Relaxed structures from a DFT study of the reaction Mg* + TiF4(g) → [1 Ti in Mg's place, with 2 F adsorbed]* + MgF2(g) at a top Mg atom (originally bonded to 5 O) on bare MgO(100)

They can include metastable forms and reference structures, such as a clean host or a free molecule. Learned potentials proposed many of the starting structures, and made any amorphous part.

A slab (F2Mg47O48Ti), relaxed in r2SCAN+rVV10 with the first 32 atoms held:
98
Lattice="11.8655 0 0 0 11.8655 0 0 0 25" pbc="T T F"
O 1.464 1.476 6
O 4.431 1.476 6
O 7.397 1.476 6
O 10.364 1.476 6
Mg 2.948 2.96 6.04
Mg 5.915 2.96 6.04
Mg 8.881 2.96 6.04
Mg 11.847 2.96 6.04
O 1.464 4.442 6
O 4.431 4.442 6
O 7.397 4.442 6
O 10.364 4.442 6
Mg 2.948 5.926 6.04
Mg 5.915 5.926 6.04
Mg 8.881 5.926 6.04
Mg 11.847 5.926 6.04
O 1.464 7.408 6
O 4.431 7.408 6
O 7.397 7.408 6
O 10.364 7.408 6
Mg 2.948 8.892 6.04
Mg 5.915 8.892 6.04
Mg 8.881 8.892 6.04
Mg 11.847 8.892 6.04
O 1.464 10.375 6
O 4.431 10.375 6
O 7.397 10.375 6
O 10.364 10.375 6
Mg 2.948 11.859 6.04
Mg 5.915 11.859 6.04
Mg 8.881 11.859 6.04
Mg 11.847 11.859 6.04
O 2.951 0.005 8.118
Mg 1.465 1.48 8.111
Mg 4.435 1.478 8.096
Mg 7.403 1.473 8.095
Mg 10.37 1.476 8.116
O 2.947 2.952 8.114
O 8.882 2.961 8.125
O 11.849 2.963 8.135
Mg 10.365 4.447 8.123
Mg 1.488 4.468 8.144
Mg 4.434 4.467 8.096
Mg 7.371 4.46 8.125
O 2.953 5.918 8.134
O 5.909 5.915 8.119
O 8.868 5.916 8.143
O 11.844 5.925 8.134
Mg 1.485 7.397 8.143
Mg 4.426 7.396 8.119
Mg 7.362 7.386 8.148
Mg 10.362 7.41 8.126
O 2.931 8.914 8.1
O 5.929 8.91 8.105
O 8.875 8.884 8.131
O 11.843 8.89 8.124
Mg 1.46 10.371 8.111
Mg 4.429 10.371 8.106
Mg 7.4 10.366 8.107
Mg 10.366 10.365 8.12
O 5.919 11.859 8.109
O 8.883 11.86 8.121
O 11.846 11.863 8.121
O 5.938 2.936 8.154
O 4.55 4.225 10.098
O 4.42 7.534 10.108
O 1.483 1.474 10.239
O 4.501 1.508 10.191
O 7.356 1.509 10.182
O 10.356 1.47 10.244
Mg 8.92 2.946 10.193
Mg 2.914 2.958 10.187
Mg 11.856 2.967 10.213
O 7.329 4.342 10.241
Mg 8.873 5.947 10.212
Mg 11.854 5.936 10.216
O 10.354 7.408 10.244
Mg 2.947 8.916 10.181
Mg 5.9 8.908 10.181
Mg 8.874 8.884 10.214
Mg 11.847 8.892 10.21
O 1.461 10.387 10.228
O 4.428 10.424 10.225
O 7.402 10.389 10.234
O 10.363 10.374 10.24
Mg 2.935 11.844 10.186
Mg 5.919 11.824 10.18
Mg 8.898 11.834 10.19
Mg 11.851 11.853 10.201
O 1.488 4.447 10.271
O 10.343 4.443 10.251
O 1.453 7.428 10.27
O 7.375 7.386 10.29
Ti 5.91 2.966 10.383
Mg 2.969 6.013 10.494
Mg 5.739 6.013 10.518
F 4.279 5.85 11.967
F 5.923 2.877 12.179

A slab (F2Mg47O48Ti), relaxed in r2SCAN+rVV10 with the first 32 atoms held:
98
Lattice="11.8655 0 0 0 11.8655 0 0 0 25" pbc="T T F"
O 1.464 1.476 6
O 4.431 1.476 6
O 7.397 1.476 6
O 10.364 1.476 6
Mg 2.948 2.96 6.04
Mg 5.915 2.96 6.04
Mg 8.881 2.96 6.04
Mg 11.847 2.96 6.04
O 1.464 4.442 6
O 4.431 4.442 6
O 7.397 4.442 6
O 10.364 4.442 6
Mg 2.948 5.926 6.04
Mg 5.915 5.926 6.04
Mg 8.881 5.926 6.04
Mg 11.847 5.926 6.04
O 1.464 7.408 6
O 4.431 7.408 6
O 7.397 7.408 6
O 10.364 7.408 6
Mg 2.948 8.892 6.04
Mg 5.915 8.892 6.04
Mg 8.881 8.892 6.04
Mg 11.847 8.892 6.04
O 1.464 10.375 6
O 4.431 10.375 6
O 7.397 10.375 6
O 10.364 10.375 6
Mg 2.948 11.859 6.04
Mg 5.915 11.859 6.04
Mg 8.881 11.859 6.04
Mg 11.847 11.859 6.04
O 2.957 0.004 8.126
Mg 1.467 1.485 8.121
Mg 4.43 1.483 8.105
Mg 7.4 1.474 8.099
Mg 10.371 1.475 8.112
O 2.957 2.956 8.128
O 8.878 2.958 8.118
O 11.84 2.953 8.12
Mg 7.39 4.444 8.105
Mg 10.37 4.446 8.116
Mg 1.479 4.467 8.137
Mg 4.414 4.46 8.109
O 2.955 5.918 8.119
O 5.917 5.917 8.128
O 8.869 5.917 8.127
O 11.835 5.927 8.118
Mg 1.479 7.394 8.141
Mg 4.407 7.394 8.137
Mg 7.389 7.406 8.121
Mg 10.371 7.411 8.119
O 2.947 8.904 8.118
O 5.92 8.899 8.12
O 8.877 8.891 8.121
O 11.841 8.898 8.114
Mg 1.462 10.368 8.118
Mg 4.428 10.368 8.116
Mg 7.399 10.368 8.113
Mg 10.37 10.369 8.117
O 5.916 11.86 8.118
O 8.878 11.861 8.122
O 11.848 11.862 8.121
O 5.927 2.946 8.163
O 1.486 1.473 10.243
O 4.512 1.538 10.208
O 7.352 1.521 10.186
O 10.352 1.471 10.238
Mg 2.893 3.002 10.234
Mg 8.92 2.953 10.189
Mg 11.848 2.969 10.203
O 4.574 4.3 10.163
O 1.434 4.428 10.195
O 7.336 4.362 10.208
O 10.332 4.444 10.237
Mg 8.9 5.949 10.197
Mg 11.855 5.932 10.213
Mg 5.873 5.98 10.233
O 1.431 7.443 10.22
O 4.446 7.439 10.196
O 7.4 7.388 10.243
O 10.354 7.411 10.231
Mg 2.942 8.884 10.213
Mg 5.904 8.89 10.203
Mg 8.885 8.886 10.205
Mg 11.848 8.891 10.204
O 1.463 10.385 10.231
O 4.429 10.407 10.237
O 7.403 10.387 10.238
O 10.363 10.375 10.233
Mg 2.925 11.838 10.197
Mg 5.921 11.819 10.189
Mg 8.904 11.835 10.192
Mg 11.852 11.854 10.204
Ti 5.906 2.967 10.402
Mg 2.879 5.995 10.543
F 5.978 2.895 12.19
F 3.196 5.673 12.307

A slab (F2Mg47O48Ti), relaxed in r2SCAN+rVV10 with the first 32 atoms held:
98
Lattice="11.8655 0 0 0 11.8655 0 0 0 25" pbc="T T F"
O 1.464 1.476 6
O 4.431 1.476 6
O 7.397 1.476 6
O 10.364 1.476 6
Mg 2.948 2.96 6.04
Mg 5.915 2.96 6.04
Mg 8.881 2.96 6.04
Mg 11.847 2.96 6.04
O 1.464 4.442 6
O 4.431 4.442 6
O 7.397 4.442 6
O 10.364 4.442 6
Mg 2.948 5.926 6.04
Mg 5.915 5.926 6.04
Mg 8.881 5.926 6.04
Mg 11.847 5.926 6.04
O 1.464 7.408 6
O 4.431 7.408 6
O 7.397 7.408 6
O 10.364 7.408 6
Mg 2.948 8.892 6.04
Mg 5.915 8.892 6.04
Mg 8.881 8.892 6.04
Mg 11.847 8.892 6.04
O 1.464 10.375 6
O 4.431 10.375 6
O 7.397 10.375 6
O 10.364 10.375 6
Mg 2.948 11.859 6.04
Mg 5.915 11.859 6.04
Mg 8.881 11.859 6.04
Mg 11.847 11.859 6.04
O 2.957 0.002 8.135
O 5.914 0.001 8.133
O 8.872 0.002 8.135
Mg 1.466 1.471 8.117
Mg 4.433 1.474 8.111
Mg 7.396 1.474 8.112
Mg 10.362 1.471 8.117
O 2.956 2.959 8.13
O 8.872 2.959 8.13
O 11.847 2.955 8.129
Mg 1.466 4.444 8.109
Mg 10.363 4.444 8.108
Mg 4.452 4.479 8.123
Mg 7.376 4.478 8.123
O 2.936 5.9 8.111
O 5.914 5.915 8.102
O 8.893 5.901 8.111
O 11.847 5.917 8.116
Mg 1.467 7.414 8.109
Mg 4.46 7.41 8.124
Mg 7.369 7.41 8.124
Mg 10.362 7.414 8.109
O 2.935 8.905 8.107
O 5.914 8.899 8.115
O 8.894 8.905 8.107
O 11.847 8.895 8.11
Mg 4.45 10.343 8.141
Mg 7.379 10.343 8.141
Mg 1.466 10.369 8.113
Mg 10.362 10.369 8.112
O 11.847 11.864 8.121
O 5.914 2.965 8.201
O 4.325 7.386 10.119
O 7.504 7.386 10.12
O 1.479 1.471 10.247
O 4.5 1.55 10.212
O 7.328 1.55 10.212
O 10.349 1.471 10.247
Mg 2.909 2.955 10.196
Mg 8.919 2.955 10.196
Mg 11.847 2.96 10.204
O 1.479 4.441 10.24
O 4.503 4.361 10.249
O 7.325 4.362 10.249
O 10.349 4.441 10.24
Mg 11.847 5.938 10.195
Mg 2.909 5.966 10.172
Mg 8.92 5.966 10.172
O 1.44 7.41 10.222
O 10.389 7.409 10.222
Mg 2.944 8.88 10.19
Mg 8.885 8.88 10.189
Mg 11.847 8.887 10.194
O 1.457 10.374 10.23
O 10.371 10.373 10.23
Mg 2.927 11.821 10.204
Mg 5.915 11.806 10.206
Mg 8.902 11.821 10.204
Mg 11.847 11.844 10.201
O 4.42 10.395 10.277
O 7.409 10.395 10.276
Ti 5.914 3.004 10.411
Mg 5.914 8.814 10.523
Mg 5.915 6.162 10.561
F 5.912 7.529 12.082
F 5.913 2.937 12.21

A slab (F2Mg47O48Ti), relaxed in r2SCAN+rVV10 with the first 32 atoms held:
98
Lattice="11.8655 0 0 0 11.8655 0 0 0 25" pbc="T T F"
O 1.464 1.476 6
O 4.431 1.476 6
O 7.397 1.476 6
O 10.364 1.476 6
Mg 2.948 2.96 6.04
Mg 5.915 2.96 6.04
Mg 8.881 2.96 6.04
Mg 11.847 2.96 6.04
O 1.464 4.442 6
O 4.431 4.442 6
O 7.397 4.442 6
O 10.364 4.442 6
Mg 2.948 5.926 6.04
Mg 5.915 5.926 6.04
Mg 8.881 5.926 6.04
Mg 11.847 5.926 6.04
O 1.464 7.408 6
O 4.431 7.408 6
O 7.397 7.408 6
O 10.364 7.408 6
Mg 2.948 8.892 6.04
Mg 5.915 8.892 6.04
Mg 8.881 8.892 6.04
Mg 11.847 8.892 6.04
O 1.464 10.375 6
O 4.431 10.375 6
O 7.397 10.375 6
O 10.364 10.375 6
Mg 2.948 11.859 6.04
Mg 5.915 11.859 6.04
Mg 8.881 11.859 6.04
Mg 11.847 11.859 6.04
Mg 1.439 1.495 8.138
Mg 4.421 1.478 8.102
Mg 7.408 1.478 8.102
Mg 10.39 1.495 8.138
O 2.963 2.959 8.122
O 8.865 2.959 8.122
O 11.847 2.959 8.101
Mg 1.439 4.424 8.138
Mg 4.421 4.441 8.102
Mg 7.408 4.441 8.102
Mg 10.39 4.424 8.138
O 2.964 5.927 8.122
O 5.914 5.921 8.123
O 8.864 5.927 8.122
O 11.847 5.932 8.12
Mg 1.456 7.405 8.12
Mg 4.425 7.41 8.114
Mg 7.403 7.41 8.114
Mg 10.372 7.405 8.12
O 2.953 8.892 8.122
O 5.914 8.892 8.129
O 8.875 8.892 8.121
O 11.847 8.892 8.114
Mg 1.456 10.379 8.119
Mg 4.425 10.374 8.114
Mg 7.403 10.374 8.114
Mg 10.372 10.378 8.119
O 2.964 11.857 8.122
O 5.915 11.863 8.123
O 8.865 11.857 8.122
O 11.847 11.852 8.12
O 5.914 2.959 8.178
Mg 11.847 0.017 10.228
O 1.515 1.439 10.203
O 10.313 1.439 10.203
O 4.515 1.551 10.204
O 7.313 1.551 10.205
Mg 2.867 2.959 10.215
Mg 8.96 2.959 10.215
O 4.515 4.367 10.205
O 7.313 4.367 10.205
O 1.515 4.479 10.204
O 10.313 4.479 10.203
Mg 11.847 5.902 10.229
Mg 2.908 5.956 10.195
Mg 5.915 5.966 10.19
Mg 8.92 5.955 10.195
O 1.463 7.42 10.231
O 4.43 7.392 10.242
O 7.399 7.392 10.241
O 10.366 7.419 10.231
Mg 2.932 8.892 10.205
Mg 5.914 8.892 10.207
Mg 8.896 8.892 10.204
Mg 11.847 8.892 10.204
O 1.463 10.365 10.231
O 4.43 10.392 10.242
O 7.399 10.392 10.242
O 10.366 10.364 10.231
Mg 2.909 11.829 10.195
Mg 5.914 11.818 10.19
Mg 8.92 11.829 10.195
Ti 5.914 2.959 10.4
Mg 11.846 2.959 10.585
F 5.913 2.959 12.194
F 11.845 2.96 12.406
